Relaxed structures from a DFT study of Ta on Ga's site in GaN (P63mc)

They can include metastable forms and reference structures, such as a clean host or a free molecule. Learned potentials proposed many of the starting structures, and made any amorphous part.

A periodic cell (Ga149N150Ta, charge +1, net moment 1 μB), relaxed in HSEsol:
300
Lattice="15.8109 0 0 -7.9054 13.6926 0 0 0 15.4283" pbc="T T T"
Ga -0.001 1.824 0
Ga 3.161 1.823 0.002
Ga 6.324 1.823 0.001
Ga 9.487 1.823 0.002
Ga 12.649 1.824 0
Ga -1.582 4.563 0.001
Ga 1.577 4.562 0.004
Ga 4.741 4.561 0.008
Ga 7.906 4.561 0.008
Ga 11.07 4.562 0.004
Ga -3.16 7.304 0.003
Ga -0.003 7.304 0.003
Ga 3.158 7.303 0.007
Ga 6.324 7.302 0.008
Ga 9.489 7.303 0.007
Ga -4.741 10.043 0.001
Ga -1.582 10.043 0
Ga 1.578 10.043 0.001
Ga 4.743 10.041 0.005
Ga 7.905 10.041 0.005
Ga -6.324 12.779 0
Ga -3.162 12.78 0
Ga -0.001 12.78 0
Ga 3.161 12.779 0
Ga 6.324 12.78 0
N -0.001 1.825 1.938
N 3.162 1.825 1.939
N 6.324 1.826 1.939
N 9.486 1.825 1.939
N 12.648 1.825 1.938
N -1.582 4.564 1.939
N 1.58 4.563 1.941
N 4.742 4.566 1.946
N 7.905 4.566 1.946
N 11.068 4.563 1.941
N -3.162 7.304 1.94
N -0.001 7.304 1.94
N 3.163 7.301 1.945
N 6.324 7.302 1.947
N 9.484 7.301 1.945
N -4.743 10.042 1.939
N -1.582 10.042 1.938
N 1.579 10.042 1.939
N 4.745 10.04 1.944
N 7.903 10.039 1.944
N -6.325 12.779 1.938
N -3.163 12.781 1.938
N -0.001 12.781 1.938
N 3.161 12.779 1.938
N 6.324 12.78 1.937
Ga 1.58 0.913 2.569
Ga 4.743 0.912 2.57
Ga 7.905 0.912 2.57
Ga 11.068 0.913 2.569
Ga 14.229 0.913 2.569
Ga -0.002 3.65 2.571
Ga 3.159 3.649 2.57
Ga 6.324 3.649 2.571
Ga 9.489 3.649 2.571
Ga 12.65 3.65 2.571
Ga -1.582 6.389 2.57
Ga 1.577 6.389 2.57
Ga 4.743 6.39 2.579
Ga 7.905 6.39 2.58
Ga 11.07 6.389 2.57
Ga -3.161 9.13 2.57
Ga -0.002 9.13 2.57
Ga 3.158 9.13 2.569
Ga 6.324 9.127 2.579
Ga 9.489 9.13 2.569
Ga -4.743 11.868 2.57
Ga -1.582 11.868 2.57
Ga 1.579 11.868 2.57
Ga 4.742 11.87 2.568
Ga 7.905 11.87 2.568
N 1.58 0.914 4.508
N 4.743 0.914 4.51
N 7.905 0.914 4.51
N 11.068 0.914 4.508
N 14.229 0.913 4.508
N -0.001 3.651 4.51
N 3.159 3.651 4.51
N 6.324 3.65 4.511
N 9.488 3.651 4.51
N 12.649 3.651 4.51
N -1.582 6.389 4.509
N 1.577 6.389 4.509
N 4.744 6.392 4.529
N 7.903 6.392 4.529
N 11.07 6.389 4.509
N -3.162 9.13 4.51
N -0.002 9.13 4.51
N 3.157 9.13 4.508
N 6.324 9.125 4.527
N 9.49 9.13 4.508
N -4.743 11.868 4.509
N -1.582 11.868 4.509
N 1.58 11.868 4.509
N 4.742 11.87 4.507
N 7.905 11.87 4.507
Ga -0.001 1.826 5.139
Ga 3.16 1.823 5.138
Ga 6.324 1.822 5.141
Ga 9.487 1.823 5.138
Ga 12.649 1.826 5.139
Ga -1.582 4.564 5.14
Ga 1.577 4.564 5.139
Ga 4.74 4.555 5.134
Ga 7.908 4.555 5.134
Ga 11.071 4.564 5.14
Ga -3.159 7.305 5.139
Ga -0.004 7.305 5.138
Ga 3.15 7.308 5.133
Ga 9.497 7.308 5.133
Ga -4.739 10.045 5.14
Ga -1.582 10.044 5.14
Ga 1.576 10.045 5.14
Ga 4.733 10.048 5.13
Ga 7.914 10.048 5.13
Ga -6.323 12.782 5.138
Ga -3.162 12.781 5.14
Ga -0.002 12.781 5.14
Ga 3.16 12.782 5.138
Ga 6.324 12.782 5.138
Ga 6.324 7.302 5.156
N -0.001 1.826 7.079
N 3.161 1.823 7.079
N 6.324 1.828 7.083
N 9.487 1.823 7.079
N 12.648 1.826 7.079
N -1.582 4.565 7.08
N 1.578 4.565 7.081
N 4.738 4.554 7.08
N 7.909 4.554 7.08
N 11.07 4.565 7.081
N -3.158 7.307 7.078
N -0.005 7.307 7.078
N 3.145 7.309 7.077
N 6.324 7.301 7.147
N 9.502 7.309 7.077
N -4.74 10.044 7.081
N -1.582 10.045 7.08
N 1.577 10.044 7.081
N 4.728 10.051 7.071
N 7.919 10.051 7.071
N -6.322 12.782 7.077
N -3.162 12.782 7.08
N -0.002 12.782 7.08
N 3.158 12.782 7.077
N 6.324 12.78 7.079
Ga 1.579 0.913 7.71
Ga 4.742 0.913 7.711
Ga 7.906 0.913 7.711
Ga 11.069 0.913 7.71
Ga 14.229 0.914 7.711
Ga -0.004 3.649 7.711
Ga 3.15 3.642 7.708
Ga 6.324 3.649 7.71
Ga 9.498 3.642 7.708
Ga 12.652 3.649 7.711
Ga -1.582 6.39 7.71
Ga 1.564 6.389 7.71
Ga 4.7 6.37 7.665
Ga 7.947 6.37 7.665
Ga 11.084 6.389 7.71
Ga -3.159 9.131 7.712
Ga -0.004 9.131 7.712
Ga 3.153 9.135 7.711
Ga 9.494 9.135 7.711
Ga 6.324 9.178 7.665
Ga -4.741 11.871 7.71
Ga -1.582 11.869 7.711
Ga 1.578 11.871 7.71
Ga 4.738 11.878 7.706
Ga 7.91 11.878 7.706
N 1.577 0.912 9.65
N 11.071 0.912 9.65
N 3.144 3.639 9.649
N 9.504 3.638 9.649
N -1.582 6.386 9.65
N 4.639 6.366 9.644
N 8.009 6.365 9.644
N 6.323 9.179 9.618
N 4.739 11.878 9.647
N 7.908 11.878 9.647
N 4.742 0.918 9.652
N 7.905 0.918 9.652
N 14.229 0.912 9.65
N -0.004 3.648 9.651
N 12.652 3.648 9.651
N 6.324 3.666 9.654
N 1.551 6.386 9.651
N 11.097 6.386 9.651
N -3.161 9.13 9.653
N -0.003 9.13 9.653
N 3.158 9.134 9.655
N 9.489 9.133 9.655
N -4.742 11.872 9.651
N -1.582 11.871 9.651
N 1.579 11.872 9.651
Ta 6.324 7.239 10.16
Ga -0.003 1.824 10.285
Ga 3.153 1.813 10.287
Ga 6.324 1.82 10.286
Ga 9.494 1.813 10.287
Ga 12.651 1.824 10.285
Ga 4.712 4.509 10.297
Ga 7.935 4.508 10.297
Ga -1.582 4.562 10.285
Ga 1.567 4.56 10.288
Ga 11.081 4.56 10.288
Ga -3.144 7.307 10.289
Ga -0.019 7.307 10.288
Ga 3.079 7.322 10.308
Ga 9.568 7.322 10.308
Ga -1.582 10.047 10.285
Ga -4.733 10.052 10.286
Ga 1.57 10.052 10.286
Ga 4.72 10.075 10.294
Ga 7.927 10.075 10.294
Ga -6.321 12.786 10.285
Ga -3.161 12.783 10.285
Ga -0.003 12.783 10.285
Ga 3.157 12.786 10.285
Ga 6.324 12.785 10.284
N -0.001 1.824 12.223
N 3.16 1.822 12.225
N 6.324 1.826 12.223
N 9.488 1.822 12.225
N 12.649 1.824 12.223
N -1.582 4.564 12.224
N 1.579 4.564 12.226
N 4.738 4.555 12.224
N 7.91 4.555 12.225
N 11.069 4.564 12.226
N -3.161 7.304 12.226
N -0.003 7.304 12.226
N 3.155 7.302 12.236
N 6.324 7.286 12.198
N 9.493 7.302 12.236
N -4.744 10.041 12.224
N -1.582 10.043 12.224
N 1.581 10.041 12.224
N 4.744 10.036 12.224
N 7.904 10.036 12.224
N -6.326 12.777 12.223
N -3.163 12.781 12.223
N -0.001 12.781 12.223
N 3.163 12.777 12.224
N 6.324 12.776 12.223
Ga 1.577 0.91 12.859
Ga 4.742 0.911 12.858
Ga 7.906 0.911 12.858
Ga 11.07 0.91 12.859
Ga 14.229 0.911 12.857
Ga -0.004 3.648 12.858
Ga 3.15 3.642 12.865
Ga 6.324 3.644 12.865
Ga 9.497 3.642 12.865
Ga 12.652 3.648 12.858
Ga -1.582 6.388 12.861
Ga 1.569 6.386 12.868
Ga 4.724 6.37 12.872
Ga 7.924 6.37 12.872
Ga 11.079 6.386 12.868
Ga -3.161 9.13 12.859
Ga -0.003 9.13 12.859
Ga 3.156 9.131 12.867
Ga 6.324 9.133 12.861
Ga 9.491 9.132 12.867
Ga -4.743 11.868 12.858
Ga -1.582 11.868 12.857
Ga 1.579 11.868 12.858
Ga 4.743 11.869 12.861
Ga 7.904 11.869 12.861
N 1.58 0.912 14.796
N 4.743 0.914 14.795
N 7.905 0.914 14.795
N 11.067 0.912 14.796
N 14.229 0.911 14.794
N -0.001 3.65 14.796
N 3.161 3.651 14.8
N 6.324 3.653 14.799
N 9.486 3.651 14.8
N 12.649 3.65 14.796
N -1.582 6.389 14.798
N 1.58 6.389 14.802
N 4.743 6.39 14.799
N 7.904 6.39 14.799
N 11.068 6.389 14.802
N -3.163 9.129 14.796
N -0.001 9.129 14.796
N 3.162 9.128 14.801
N 6.324 9.124 14.796
N 9.485 9.128 14.801
N -4.744 11.867 14.795
N -1.582 11.868 14.795
N 1.58 11.867 14.795
N 4.743 11.864 14.797
N 7.904 11.864 14.797
